Relaxed structures from a DFT study of the hcp Ru(0001) / D023 Al3Zr(114) junction

They can include metastable forms and reference structures, such as a clean host or a free molecule. Learned potentials proposed many of the starting structures, and made any amorphous part.

The stack (Al90Ru140Zr30), relaxed in r2SCAN under constraints:
260
Lattice="10.7517 0 0 4.2758 16.3825 0 0 0 34" pbc="T T F"
Ru 2.714 1.559 6.5
Ru 5.402 1.559 6.5
Ru 8.09 1.559 6.5
Ru 10.778 1.559 6.5
Ru 1.405 3.9 6.5
Ru 4.093 3.9 6.5
Ru 6.781 3.9 6.5
Ru 9.469 3.9 6.5
Ru 2.784 6.24 6.5
Ru 5.472 6.24 6.5
Ru 8.159 6.24 6.5
Ru 10.847 6.24 6.5
Ru 4.162 8.58 6.5
Ru 6.85 8.58 6.5
Ru 9.538 8.58 6.5
Ru 12.226 8.58 6.5
Ru 2.853 10.921 6.5
Ru 5.541 10.921 6.5
Ru 8.229 10.921 6.5
Ru 10.917 10.921 6.5
Ru 4.232 13.261 6.5
Ru 6.92 13.261 6.5
Ru 9.608 13.261 6.5
Ru 12.296 13.261 6.5
Ru 5.611 15.601 6.5
Ru 8.299 15.601 6.5
Ru 10.987 15.601 6.5
Ru 13.675 15.601 6.5
Ru 2.685 0.001 8.635
Ru 5.373 0.001 8.635
Ru 8.061 0.001 8.635
Ru 10.749 0.001 8.635
Ru 1.376 2.341 8.635
Ru 4.064 2.341 8.635
Ru 6.752 2.341 8.635
Ru 9.44 2.341 8.635
Ru 2.755 4.682 8.635
Ru 5.443 4.682 8.635
Ru 8.131 4.682 8.635
Ru 10.819 4.682 8.635
Ru 4.134 7.022 8.635
Ru 6.822 7.022 8.635
Ru 9.51 7.022 8.635
Ru 12.197 7.022 8.635
Ru 2.825 9.362 8.635
Ru 5.512 9.362 8.635
Ru 8.2 9.362 8.635
Ru 10.888 9.362 8.635
Ru 4.203 11.703 8.635
Ru 6.891 11.703 8.635
Ru 9.579 11.703 8.635
Ru 12.267 11.703 8.635
Ru 5.582 14.043 8.635
Ru 8.27 14.043 8.635
Ru 10.958 14.043 8.635
Ru 13.646 14.043 8.635
Ru 2.711 1.563 10.784
Ru 5.407 1.569 10.768
Ru 8.098 1.566 10.77
Ru 10.78 1.56 10.788
Ru 1.389 3.892 10.763
Ru 4.1 3.889 10.769
Ru 6.783 3.895 10.776
Ru 9.468 3.902 10.776
Ru 2.791 6.24 10.752
Ru 5.49 6.227 10.767
Ru 8.158 6.241 10.78
Ru 10.839 6.24 10.764
Ru 4.183 8.59 10.765
Ru 6.861 8.577 10.786
Ru 9.539 8.588 10.792
Ru 12.237 8.598 10.76
Ru 2.864 10.917 10.771
Ru 5.549 10.918 10.782
Ru 8.227 10.919 10.789
Ru 10.911 10.92 10.784
Ru 12.296 13.246 10.762
Ru 4.227 13.251 10.773
Ru 6.914 13.262 10.778
Ru 9.589 13.26 10.768
Ru 5.612 15.606 10.78
Ru 8.29 15.602 10.769
Ru 10.989 15.6 10.76
Ru 13.681 15.59 10.765
Ru 2.741 4.646 12.844
Ru 12.195 7.047 12.837
Ru 2.685 0.026 12.913
Ru 5.366 0.017 12.862
Ru 8.09 0.008 12.868
Ru 1.372 2.347 12.942
Ru 4.075 2.34 12.911
Ru 6.772 2.339 12.917
Ru 9.44 2.355 12.917
Ru 5.444 4.655 12.922
Ru 8.12 4.673 12.907
Ru 10.814 4.693 12.914
Ru 4.182 7.02 12.856
Ru 6.826 7.007 12.939
Ru 9.513 7.026 12.893
Ru 2.865 9.358 12.904
Ru 5.551 9.365 12.936
Ru 8.207 9.365 12.945
Ru 10.911 9.374 12.923
Ru 4.216 11.689 12.923
Ru 6.884 11.721 12.914
Ru 9.556 11.714 12.919
Ru 12.276 11.684 12.898
Ru 5.562 14.04 12.887
Ru 10.94 14.012 12.862
Ru 13.624 14.01 12.898
Ru 8.231 14.067 12.923
Ru 4.276 16.367 12.911
Ru 2.806 6.234 14.772
Ru 10.995 15.59 14.82
Ru 5.444 1.517 15.022
Ru 10.779 1.516 15.029
Ru 9.487 3.938 15.036
Ru 1.398 3.966 15.02
Ru 8.178 6.245 15
Ru 10.916 6.331 15
Ru 4.256 8.502 15.033
Ru 12.306 8.565 14.987
Ru 2.856 10.866 15.022
Ru 10.87 10.925 15.02
Ru 12.196 13.207 15.026
Ru 4.192 13.26 15.012
Ru 9.576 13.333 14.974
Ru 5.614 15.611 15.007
Ru 13.671 15.552 14.979
Ru 8.331 15.678 15.027
Ru 8.144 1.498 15.065
Ru 2.705 1.596 15.091
Ru 4.022 3.895 15.05
Ru 6.764 3.853 15.062
Ru 5.46 6.153 15.059
Ru 6.905 8.55 15.068
Ru 9.595 8.596 15.052
Ru 5.593 10.922 15.074
Ru 8.229 10.947 15.064
Ru 6.89 13.31 15.072
Al 9.234 0.195 17.237
Al 6.985 2.122 17.175
Al 9.989 2.7 17.171
Al 10.77 5.206 17.155
Al 8.467 7.545 17.158
Al 11.247 8.033 17.188
Al 3.272 8.948 17.196
Al 12.18 10.877 17.167
Al 13.145 13.855 17.155
Al 5.14 14.289 17.177
Zr 1.337 0.675 17.343
Al 4.242 1.233 17.252
Al 2.416 3.301 17.257
Al 5.101 4.211 17.272
Zr 2.748 6.147 17.263
Al 6.32 9.628 17.303
Zr 4.192 11.632 17.315
Al 7.207 12.141 17.271
Al 10.331 12.839 17.268
Al 7.885 14.737 17.266
Zr 10.726 15.662 17.334
Zr 7.9 4.802 17.37
Al 5.64 7.045 17.353
Zr 9.34 10.193 17.435
Al 7.75 0.413 19.626
Al 8.477 3.128 19.608
Zr 11.282 3.812 19.585
Al 9.214 5.854 19.619
Zr 12.647 9.295 19.601
Al 11.388 14.066 19.627
Zr 14.152 14.802 19.592
Al 9.167 16.085 19.642
Al 10.625 1.104 19.683
Al 2.751 1.762 19.697
Zr 5.687 2.433 19.707
Al 3.463 4.501 19.668
Al 6.311 5.209 19.669
Al 12.05 6.521 19.653
Al 4.14 7.253 19.666
Zr 7.116 7.904 19.71
Al 9.897 8.58 19.652
Al 4.837 9.959 19.68
Al 7.71 10.648 19.664
Al 10.655 11.318 19.664
Al 13.502 12.033 19.683
Al 5.6 12.684 19.682
Zr 8.6 13.317 19.706
Al 6.337 15.406 19.664
Zr 9.012 1.539 21.93
Zr 10.436 6.985 21.929
Zr 11.873 12.455 21.939
Al 6.252 0.818 22.01
Al 1.227 2.191 22.043
Al 4.067 2.871 22.004
Al 6.963 3.556 22.011
Al 9.837 4.231 22.037
Al 1.937 4.906 22.028
Al 7.673 6.278 22.018
Al 2.642 7.643 22.032
Al 5.483 8.338 22
Al 8.38 9.004 22.027
Al 3.362 10.374 22.045
Al 9.105 11.742 22.023
Al 4.086 13.116 22.041
Al 6.927 13.792 21.996
Al 9.829 14.476 22.006
Al 12.694 15.16 22.037
Al 4.803 15.836 22.031
Zr 3.487 0.107 22.09
Zr 4.897 5.574 22.084
Al 11.268 9.687 22.053
Zr 6.328 11.03 22.092
Zr 8.212 4.675 24.324
Zr 9.638 10.136 24.324
Zr 11.063 15.597 24.324
Al 1.852 0.554 24.376
Al 4.721 1.237 24.38
Al 7.591 1.92 24.385
Al 10.454 2.601 24.38
Zr 2.656 3.259 24.437
Al 5.434 3.967 24.38
Al 11.166 5.334 24.381
Al 3.277 6.014 24.376
Al 6.147 6.698 24.38
Al 9.016 7.381 24.385
Al 11.879 8.062 24.38
Zr 4.081 8.72 24.437
Al 6.859 9.428 24.38
Al 12.591 10.795 24.381
Al 4.702 11.475 24.376
Al 7.572 12.159 24.38
Al 10.442 12.842 24.385
Al 13.304 13.523 24.38
Zr 5.506 14.181 24.437
Al 8.285 14.889 24.38
Al 14.017 16.256 24.381
Al 8.229 0.284 26.741
Al 3.21 1.65 26.742
Zr 5.988 2.358 26.685
Al 8.942 3.017 26.743
Al 1.053 3.697 26.737
Al 3.922 4.381 26.742
Al 6.792 5.064 26.746
Al 9.655 5.745 26.741
Al 4.635 7.111 26.742
Zr 7.413 7.819 26.685
Al 10.367 8.478 26.743
Al 2.478 9.158 26.737
Al 5.348 9.842 26.742
Al 8.217 10.525 26.746
Al 11.08 11.205 26.741
Al 6.06 12.572 26.742
Zr 8.839 13.28 26.685
Al 11.792 13.938 26.743
Al 3.903 14.619 26.737
Al 6.773 15.302 26.742
Al 9.643 15.986 26.746
Zr 0.431 0.942 26.799
Zr 1.857 6.403 26.799
Zr 3.282 11.864 26.799

The stack (Al90Ru140Zr30), relaxed in r2SCAN under constraints:
260
Lattice="10.7517 0 0 4.2758 16.3825 0 0 0 34" pbc="T T F"
Ru 2.714 1.559 6.5
Ru 5.402 1.559 6.5
Ru 8.09 1.559 6.5
Ru 10.778 1.559 6.5
Ru 1.405 3.9 6.5
Ru 4.093 3.9 6.5
Ru 6.781 3.9 6.5
Ru 9.469 3.9 6.5
Ru 2.784 6.24 6.5
Ru 5.472 6.24 6.5
Ru 8.159 6.24 6.5
Ru 10.847 6.24 6.5
Ru 4.162 8.58 6.5
Ru 6.85 8.58 6.5
Ru 9.538 8.58 6.5
Ru 12.226 8.58 6.5
Ru 2.853 10.921 6.5
Ru 5.541 10.921 6.5
Ru 8.229 10.921 6.5
Ru 10.917 10.921 6.5
Ru 4.232 13.261 6.5
Ru 6.92 13.261 6.5
Ru 9.608 13.261 6.5
Ru 12.296 13.261 6.5
Ru 5.611 15.601 6.5
Ru 8.299 15.601 6.5
Ru 10.987 15.601 6.5
Ru 13.675 15.601 6.5
Ru 2.685 0.001 8.635
Ru 5.373 0.001 8.635
Ru 8.061 0.001 8.635
Ru 10.749 0.001 8.635
Ru 1.376 2.341 8.635
Ru 4.064 2.341 8.635
Ru 6.752 2.341 8.635
Ru 9.44 2.341 8.635
Ru 2.755 4.682 8.635
Ru 5.443 4.682 8.635
Ru 8.131 4.682 8.635
Ru 10.819 4.682 8.635
Ru 4.134 7.022 8.635
Ru 6.822 7.022 8.635
Ru 9.51 7.022 8.635
Ru 12.197 7.022 8.635
Ru 2.825 9.362 8.635
Ru 5.512 9.362 8.635
Ru 8.2 9.362 8.635
Ru 10.888 9.362 8.635
Ru 4.203 11.703 8.635
Ru 6.891 11.703 8.635
Ru 9.579 11.703 8.635
Ru 12.267 11.703 8.635
Ru 5.582 14.043 8.635
Ru 8.27 14.043 8.635
Ru 10.958 14.043 8.635
Ru 13.646 14.043 8.635
Ru 8.089 1.546 10.77
Ru 2.706 1.567 10.769
Ru 5.397 1.553 10.763
Ru 10.769 1.558 10.781
Ru 1.393 3.902 10.782
Ru 4.098 3.896 10.762
Ru 6.795 3.89 10.771
Ru 9.475 3.898 10.784
Ru 2.782 6.233 10.762
Ru 5.485 6.236 10.759
Ru 8.17 6.244 10.775
Ru 10.831 6.236 10.779
Ru 4.171 8.565 10.757
Ru 6.861 8.58 10.77
Ru 9.532 8.575 10.773
Ru 12.218 8.578 10.759
Ru 2.866 10.927 10.755
Ru 5.557 10.919 10.776
Ru 8.237 10.921 10.789
Ru 10.926 10.934 10.767
Ru 4.245 13.265 10.78
Ru 6.923 13.262 10.778
Ru 9.616 13.266 10.788
Ru 12.308 13.261 10.776
Ru 5.607 15.602 10.777
Ru 8.296 15.603 10.783
Ru 10.985 15.59 10.774
Ru 13.676 15.593 10.777
Ru 2.843 9.349 12.838
Ru 2.66 0.031 12.897
Ru 4.067 2.343 12.905
Ru 6.742 2.313 12.883
Ru 9.417 2.329 12.918
Ru 1.349 2.363 12.9
Ru 2.757 4.681 12.873
Ru 5.478 4.682 12.868
Ru 8.148 4.699 12.91
Ru 4.145 6.989 12.874
Ru 6.847 7.016 12.902
Ru 12.181 6.998 12.878
Ru 5.518 9.331 12.881
Ru 8.208 9.366 12.923
Ru 10.872 9.388 12.87
Ru 4.234 11.699 12.89
Ru 6.911 11.7 12.934
Ru 9.607 11.717 12.9
Ru 12.308 11.706 12.906
Ru 8.275 14.041 12.915
Ru 10.984 14.03 12.94
Ru 13.666 14.036 12.918
Ru 5.597 14.058 12.93
Ru 9.645 16.373 12.913
Ru 12.33 16.357 12.888
Ru 15.012 16.38 12.913
Ru 10.809 4.697 12.956
Ru 9.502 7.043 12.963
Ru 12.226 8.584 14.833
Ru 4.151 3.93 14.932
Ru 8.042 1.49 14.997
Ru 5.381 1.559 15.011
Ru 10.726 1.578 15.019
Ru 2.69 1.657 14.975
Ru 6.846 3.842 14.953
Ru 1.427 3.958 15.046
Ru 2.741 6.247 15.011
Ru 5.519 6.216 14.977
Ru 4.114 8.49 14.951
Ru 6.823 8.566 15.002
Ru 2.942 10.837 14.951
Ru 5.585 10.829 15.01
Ru 10.987 10.935 14.996
Ru 8.275 10.976 15.044
Ru 4.314 13.206 15.036
Ru 6.954 13.268 15.027
Ru 8.235 15.639 14.978
Ru 10.942 15.553 15.033
Ru 13.653 15.587 15.045
Ru 9.49 3.851 15.067
Ru 8.175 6.21 15.142
Ru 10.853 6.293 15.062
Ru 9.57 8.689 15.091
Ru 12.363 13.211 15.053
Ru 9.633 13.272 15.073
Ru 5.597 15.653 15.073
Al 3.289 3.387 17.128
Al 4.099 6.516 17.098
Al 10.594 0.184 17.174
Al 2.642 0.697 17.219
Al 12.108 5.591 17.19
Al 6.838 7.094 17.152
Al 4.725 9.32 17.176
Al 12.984 11.289 17.203
Al 5.426 11.979 17.175
Al 8.321 12.508 17.202
Al 6.231 14.504 17.207
Al 12.078 16.067 17.208
Al 8.422 2.434 17.269
Zr 5.996 4.382 17.292
Al 9.064 5.034 17.302
Al 9.709 7.585 17.312
Zr 12.683 8.419 17.326
Zr 7.474 9.815 17.347
Al 10.291 10.339 17.326
Al 11.103 13.214 17.267
Zr 9.106 15.272 17.345
Zr 11.285 2.884 17.405
Zr 14.027 13.912 17.389
Al 5.802 1.544 17.476
Al 1.101 1.293 19.636
Zr 3.863 2.02 19.609
Al 1.819 4.043 19.625
Al 2.519 6.805 19.608
Zr 5.268 7.536 19.562
Al 11.077 8.823 19.647
Al 3.185 9.549 19.615
Al 3.888 12.253 19.617
Zr 6.692 12.956 19.599
Al 12.443 14.332 19.643
Al 4.64 14.971 19.635
Zr 9.064 0.643 19.694
Al 6.808 2.76 19.708
Al 9.669 3.39 19.673
Al 4.638 4.758 19.672
Al 7.503 5.446 19.652
Zr 10.497 6.063 19.695
Al 8.212 8.145 19.667
Al 6.053 10.228 19.705
Al 8.901 10.888 19.679
Zr 11.845 11.548 19.729
Al 9.627 13.612 19.699
Al 7.516 15.646 19.658
Al 10.368 16.36 19.747
Zr 3.028 5.192 21.926
Zr 4.437 10.659 21.935
Zr 5.881 16.103 21.93
Al 4.567 0.384 22.049
Al 7.422 1.074 22.011
Al 10.309 1.743 22.017
Al 2.438 2.424 22.047
Al 5.279 3.109 22.043
Al 11.022 4.478 22.015
Al 5.989 5.854 22.028
Al 8.829 6.533 21.99
Al 11.731 7.21 22.006
Al 3.841 7.898 22.023
Al 6.699 8.569 22.03
Al 12.433 9.931 22.012
Al 7.407 11.311 22.049
Al 10.245 11.99 22.01
Al 13.146 12.675 22.017
Al 5.264 13.352 22.041
Al 8.126 14.029 22.042
Al 13.865 15.402 22.014
Zr 8.249 3.772 22.085
Zr 9.664 9.225 22.088
Zr 11.092 14.691 22.098
Zr 0.8 2.872 24.322
Zr 2.226 8.333 24.322
Zr 3.651 13.793 24.322
Al 0.179 0.117 24.384
Al 3.042 0.797 24.378
Zr 5.995 1.456 24.436
Al 8.774 2.164 24.379
Al 3.754 3.53 24.38
Al 6.617 4.211 24.374
Al 9.486 4.894 24.379
Al 1.604 5.578 24.384
Al 4.467 6.258 24.378
Zr 7.42 6.917 24.436
Al 10.199 7.625 24.379
Al 5.179 8.991 24.38
Al 8.042 9.672 24.374
Al 10.912 10.355 24.379
Al 3.029 11.038 24.384
Al 5.892 11.719 24.378
Zr 8.846 12.377 24.436
Al 11.624 13.085 24.379
Al 6.604 14.452 24.38
Al 9.467 15.132 24.374
Al 12.337 15.816 24.379
Zr 9.328 0.555 26.683
Al 1.53 1.213 26.741
Al 4.392 1.894 26.735
Al 7.262 2.577 26.74
Al 10.132 3.261 26.745
Al 2.243 3.941 26.739
Al 7.975 5.308 26.74
Zr 10.753 6.015 26.683
Al 2.955 6.674 26.741
Al 5.818 7.354 26.735
Al 8.687 8.038 26.74
Al 11.557 8.721 26.745
Al 3.668 9.402 26.739
Al 9.4 10.768 26.74
Zr 12.178 11.476 26.683
Al 4.38 12.135 26.741
Al 7.243 12.815 26.735
Al 10.113 13.499 26.74
Al 12.982 14.182 26.745
Al 5.093 14.863 26.739
Al 10.825 16.229 26.74
Zr 5.196 4.6 26.797
Zr 6.621 10.06 26.797
Zr 8.047 15.521 26.797

The stack (Al90Ru140Zr30), relaxed in r2SCAN under constraints:
260
Lattice="10.7517 0 0 4.2758 16.3825 0 0 0 34" pbc="T T F"
Ru 2.714 1.559 6.5
Ru 5.402 1.559 6.5
Ru 8.09 1.559 6.5
Ru 10.778 1.559 6.5
Ru 1.405 3.9 6.5
Ru 4.093 3.9 6.5
Ru 6.781 3.9 6.5
Ru 9.469 3.9 6.5
Ru 2.784 6.24 6.5
Ru 5.472 6.24 6.5
Ru 8.159 6.24 6.5
Ru 10.847 6.24 6.5
Ru 4.162 8.58 6.5
Ru 6.85 8.58 6.5
Ru 9.538 8.58 6.5
Ru 12.226 8.58 6.5
Ru 2.853 10.921 6.5
Ru 5.541 10.921 6.5
Ru 8.229 10.921 6.5
Ru 10.917 10.921 6.5
Ru 4.232 13.261 6.5
Ru 6.92 13.261 6.5
Ru 9.608 13.261 6.5
Ru 12.296 13.261 6.5
Ru 5.611 15.601 6.5
Ru 8.299 15.601 6.5
Ru 10.987 15.601 6.5
Ru 13.675 15.601 6.5
Ru 2.685 0.001 8.635
Ru 5.373 0.001 8.635
Ru 8.061 0.001 8.635
Ru 10.749 0.001 8.635
Ru 1.376 2.341 8.635
Ru 4.064 2.341 8.635
Ru 6.752 2.341 8.635
Ru 9.44 2.341 8.635
Ru 2.755 4.682 8.635
Ru 5.443 4.682 8.635
Ru 8.131 4.682 8.635
Ru 10.819 4.682 8.635
Ru 4.134 7.022 8.635
Ru 6.822 7.022 8.635
Ru 9.51 7.022 8.635
Ru 12.197 7.022 8.635
Ru 2.825 9.362 8.635
Ru 5.512 9.362 8.635
Ru 8.2 9.362 8.635
Ru 10.888 9.362 8.635
Ru 4.203 11.703 8.635
Ru 6.891 11.703 8.635
Ru 9.579 11.703 8.635
Ru 12.267 11.703 8.635
Ru 5.582 14.043 8.635
Ru 8.27 14.043 8.635
Ru 10.958 14.043 8.635
Ru 13.646 14.043 8.635
Ru 8.093 1.544 10.766
Ru 2.702 1.561 10.77
Ru 5.389 1.556 10.763
Ru 10.773 1.556 10.781
Ru 1.391 3.899 10.776
Ru 4.089 3.903 10.753
Ru 6.793 3.897 10.754
Ru 9.484 3.891 10.778
Ru 2.776 6.248 10.772
Ru 8.176 6.25 10.767
Ru 10.845 6.237 10.79
Ru 5.487 6.252 10.759
Ru 4.157 8.576 10.767
Ru 6.863 8.577 10.773
Ru 9.538 8.578 10.776
Ru 12.223 8.585 10.776
Ru 2.856 10.926 10.76
Ru 5.552 10.914 10.767
Ru 8.234 10.917 10.78
Ru 10.924 10.935 10.775
Ru 4.243 13.259 10.781
Ru 6.932 13.259 10.778
Ru 9.614 13.273 10.792
Ru 12.308 13.266 10.78
Ru 5.615 15.604 10.771
Ru 8.299 15.601 10.786
Ru 10.987 15.602 10.782
Ru 13.679 15.597 10.774
Ru 5.455 4.7 12.836
Ru 2.674 0.022 12.909
Ru 5.361 0.007 12.917
Ru 1.351 2.345 12.921
Ru 6.744 2.314 12.86
Ru 9.419 2.322 12.911
Ru 4.038 2.365 12.871
Ru 2.747 4.691 12.863
Ru 8.169 4.698 12.871
Ru 4.149 7.004 12.879
Ru 6.86 7.014 12.904
Ru 12.186 7.033 12.917
Ru 5.519 9.333 12.871
Ru 2.822 9.368 12.896
Ru 8.206 9.352 12.93
Ru 10.876 9.388 12.879
Ru 4.215 11.683 12.895
Ru 6.908 11.688 12.909
Ru 9.59 11.717 12.893
Ru 12.292 11.718 12.917
Ru 5.616 14.055 12.903
Ru 8.281 14.052 12.934
Ru 10.978 14.059 12.927
Ru 13.678 14.054 12.922
Ru 4.274 16.372 12.917
Ru 12.344 16.375 12.91
Ru 10.812 4.682 12.957
Ru 9.521 7.031 12.961
Ru 6.805 3.896 14.816
Ru 4.147 3.976 14.94
Ru 8.008 1.53 15.018
Ru 10.725 1.527 15.049
Ru 5.364 1.635 14.961
Ru 2.702 1.652 15.013
Ru 1.427 3.938 14.994
Ru 5.532 6.206 15.009
Ru 2.789 6.258 14.983
Ru 4.109 8.518 14.951
Ru 6.821 8.529 15.048
Ru 12.196 8.627 14.968
Ru 5.577 10.832 14.965
Ru 2.893 10.926 15.009
Ru 8.257 10.925 15.007
Ru 10.949 10.996 14.995
Ru 4.349 13.197 14.985
Ru 9.661 13.295 15.043
Ru 12.345 13.266 15.014
Ru 5.629 15.587 15.033
Ru 8.289 15.633 15.028
Ru 9.473 3.822 15.094
Ru 8.208 6.168 15.067
Ru 10.877 6.251 15.132
Ru 9.56 8.641 15.078
Ru 6.979 13.215 15.06
Ru 10.928 15.623 15.055
Ru 13.682 15.589 15.081
Al 4.22 5.927 17.115
Al 5.042 9.027 17.14
Al 2.88 0.441 17.154
Al 6.012 1.154 17.242
Al 3.644 3.084 17.172
Al 1.484 5.362 17.167
Al 6.956 6.848 17.172
Al 5.671 11.728 17.237
Al 8.471 12.263 17.183
Al 11.262 12.726 17.197
Al 6.333 14.31 17.209
Al 4.268 16.328 17.188
Al 8.796 2.093 17.32
Zr 0.872 2.629 17.332
Zr 6.41 4.009 17.317
Al 9.372 4.847 17.342
Al 9.998 7.4 17.291
Zr 2.329 8.053 17.329
Al 10.719 9.965 17.26
Zr 14.21 13.561 17.32
Al 12.224 15.663 17.26
Zr 7.816 9.549 17.377
Zr 9.31 14.903 17.421
Al 13.333 10.87 17.487
Al 4.437 0.186 19.621
Al 5.157 2.887 19.614
Al 8.016 3.609 19.647
Zr 3.071 4.894 19.562
Al 5.823 5.63 19.606
Al 6.524 8.396 19.622
Zr 4.475 10.413 19.622
Al 7.236 11.136 19.631
Al 7.961 13.843 19.644
Al 10.924 14.485 19.642
Zr 5.912 15.861 19.598
Zr 7.24 0.885 19.739
Al 10.185 1.551 19.675
Al 2.281 2.205 19.701
Al 10.881 4.286 19.674
Zr 8.591 6.371 19.697
Al 11.584 6.991 19.658
Al 3.71 7.671 19.676
Al 9.424 9.047 19.663
Al 12.288 9.672 19.716
Zr 10.024 11.796 19.692
Al 12.993 12.452 19.748
Al 5.083 13.171 19.65
Al 13.731 15.216 19.697
Zr 3.904 1.776 21.935
Zr 5.317 7.243 21.926
Zr 6.733 12.712 21.93
Al 8.849 0.446 22.014
Al 0.934 1.125 22.049
Al 6.659 2.505 22.014
Al 1.645 3.866 22.031
Al 4.499 4.538 22.027
Al 7.364 5.225 22.005
Al 10.266 5.902 21.992
Al 2.352 6.579 22.031
Al 8.073 7.958 22.015
Al 3.064 9.325 22.049
Al 5.909 10.009 22.049
Al 8.784 10.691 22.016
Al 11.669 11.36 22.011
Al 9.503 13.413 22.018
Al 4.489 14.787 22.041
Al 7.344 15.467 22.047
Al 10.22 16.142 22.019
Zr 9.431 3.21 22.09
Zr 10.844 8.663 22.088
Al 3.774 12.051 22.052
Zr 12.275 14.126 22.098
Zr 6.122 4.103 24.324
Zr 7.547 9.564 24.324
Zr 8.973 15.025 24.324
Zr 10.254 0.058 24.438
Al 2.456 0.717 24.38
Al 5.318 1.397 24.386
Al 8.188 2.081 24.381
Al 11.058 2.764 24.376
Al 3.168 3.445 24.382
Al 8.9 4.811 24.381
Zr 11.679 5.519 24.438
Al 3.881 6.177 24.38
Al 6.743 6.858 24.386
Al 9.613 7.541 24.381
Al 12.483 8.225 24.376
Al 4.594 8.905 24.382
Al 10.326 10.272 24.381
Zr 13.104 10.98 24.438
Al 5.306 11.638 24.38
Al 8.169 12.319 24.386
Al 11.038 13.002 24.381
Al 13.908 13.686 24.376
Al 6.019 14.366 24.382
Al 11.751 15.733 24.381
Al 3.967 0.301 26.743
Zr 6.921 0.959 26.685
Al 9.7 1.667 26.742
Al 4.68 3.034 26.741
Al 7.542 3.714 26.747
Al 10.412 4.398 26.742
Al 2.53 5.081 26.737
Al 5.393 5.762 26.743
Zr 8.346 6.42 26.685
Al 11.125 7.128 26.742
Al 6.105 8.495 26.741
Al 8.968 9.175 26.747
Al 11.837 9.859 26.742
Al 3.955 10.542 26.737
Al 6.818 11.222 26.743
Zr 9.772 11.881 26.685
Al 12.55 12.589 26.742
Al 7.53 13.955 26.741
Al 10.393 14.636 26.747
Al 13.263 15.319 26.742
Al 5.381 16.003 26.737
Zr 1.726 2.375 26.799
Zr 3.151 7.836 26.799
Zr 4.577 13.297 26.799

One of the parted halves (Ru140), relaxed in r2SCAN with the first 56 atoms held:
140
Lattice="10.7517 0 0 4.2758 16.3825 0 0 0 34" pbc="T T F"
Ru 2.714 1.559 6.5
Ru 5.402 1.559 6.5
Ru 8.09 1.559 6.5
Ru 10.778 1.559 6.5
Ru 1.405 3.9 6.5
Ru 4.093 3.9 6.5
Ru 6.781 3.9 6.5
Ru 9.469 3.9 6.5
Ru 2.784 6.24 6.5
Ru 5.472 6.24 6.5
Ru 8.159 6.24 6.5
Ru 10.847 6.24 6.5
Ru 4.162 8.58 6.5
Ru 6.85 8.58 6.5
Ru 9.538 8.58 6.5
Ru 12.226 8.58 6.5
Ru 2.853 10.921 6.5
Ru 5.541 10.921 6.5
Ru 8.229 10.921 6.5
Ru 10.917 10.921 6.5
Ru 4.232 13.261 6.5
Ru 6.92 13.261 6.5
Ru 9.608 13.261 6.5
Ru 12.296 13.261 6.5
Ru 5.611 15.601 6.5
Ru 8.299 15.601 6.5
Ru 10.987 15.601 6.5
Ru 13.675 15.601 6.5
Ru 2.685 0.001 8.635
Ru 5.373 0.001 8.635
Ru 8.061 0.001 8.635
Ru 10.749 0.001 8.635
Ru 1.376 2.341 8.635
Ru 4.064 2.341 8.635
Ru 6.752 2.341 8.635
Ru 9.44 2.341 8.635
Ru 2.755 4.682 8.635
Ru 5.443 4.682 8.635
Ru 8.131 4.682 8.635
Ru 10.819 4.682 8.635
Ru 4.134 7.022 8.635
Ru 6.822 7.022 8.635
Ru 9.51 7.022 8.635
Ru 12.197 7.022 8.635
Ru 2.825 9.362 8.635
Ru 5.512 9.362 8.635
Ru 8.2 9.362 8.635
Ru 10.888 9.362 8.635
Ru 4.203 11.703 8.635
Ru 6.891 11.703 8.635
Ru 9.579 11.703 8.635
Ru 12.267 11.703 8.635
Ru 5.582 14.043 8.635
Ru 8.27 14.043 8.635
Ru 10.958 14.043 8.635
Ru 13.646 14.043 8.635
Ru 2.715 1.558 10.77
Ru 5.402 1.558 10.771
Ru 8.091 1.557 10.77
Ru 10.778 1.557 10.771
Ru 1.406 3.898 10.77
Ru 4.093 3.898 10.771
Ru 6.781 3.898 10.77
Ru 9.469 3.898 10.771
Ru 2.784 6.238 10.771
Ru 5.472 6.238 10.771
Ru 8.16 6.238 10.77
Ru 10.848 6.238 10.77
Ru 4.163 8.579 10.77
Ru 6.851 8.579 10.771
Ru 9.539 8.579 10.77
Ru 12.227 8.579 10.771
Ru 2.854 10.919 10.771
Ru 5.542 10.919 10.77
Ru 8.23 10.919 10.771
Ru 10.918 10.919 10.77
Ru 4.233 13.259 10.77
Ru 6.921 13.259 10.77
Ru 9.609 13.259 10.77
Ru 12.296 13.259 10.77
Ru 5.611 15.6 10.77
Ru 8.299 15.6 10.77
Ru 10.987 15.6 10.77
Ru 13.675 15.6 10.771
Ru 2.686 0.001 12.924
Ru 5.374 0.001 12.923
Ru 8.062 0.001 12.924
Ru 10.75 0.001 12.923
Ru 1.376 2.341 12.923
Ru 4.065 2.341 12.923
Ru 6.753 2.341 12.923
Ru 9.441 2.341 12.924
Ru 2.755 4.681 12.923
Ru 5.444 4.681 12.923
Ru 8.131 4.681 12.923
Ru 10.819 4.681 12.923
Ru 4.134 7.022 12.923
Ru 6.822 7.022 12.924
Ru 9.51 7.022 12.924
Ru 12.198 7.022 12.923
Ru 2.825 9.362 12.923
Ru 5.513 9.362 12.924
Ru 8.201 9.362 12.923
Ru 10.889 9.362 12.923
Ru 4.204 11.703 12.923
Ru 6.892 11.703 12.923
Ru 9.58 11.703 12.923
Ru 12.268 11.703 12.924
Ru 5.583 14.043 12.923
Ru 8.271 14.043 12.923
Ru 10.959 14.043 12.923
Ru 13.647 14.043 12.923
Ru 2.719 1.557 14.977
Ru 5.406 1.556 14.977
Ru 8.094 1.556 14.977
Ru 10.782 1.555 14.978
Ru 1.408 3.896 14.977
Ru 4.098 3.897 14.977
Ru 6.784 3.896 14.977
Ru 9.473 3.898 14.977
Ru 2.788 6.237 14.977
Ru 5.475 6.238 14.977
Ru 8.163 6.235 14.977
Ru 10.852 6.237 14.977
Ru 4.166 8.577 14.977
Ru 6.854 8.578 14.977
Ru 9.542 8.577 14.977
Ru 12.23 8.577 14.978
Ru 2.857 10.917 14.977
Ru 5.546 10.918 14.977
Ru 8.233 10.917 14.977
Ru 10.922 10.918 14.977
Ru 4.236 13.257 14.977
Ru 6.924 13.259 14.978
Ru 9.612 13.257 14.977
Ru 12.3 13.259 14.977
Ru 5.615 15.598 14.977
Ru 8.303 15.598 14.978
Ru 10.991 15.597 14.978
Ru 13.679 15.599 14.977
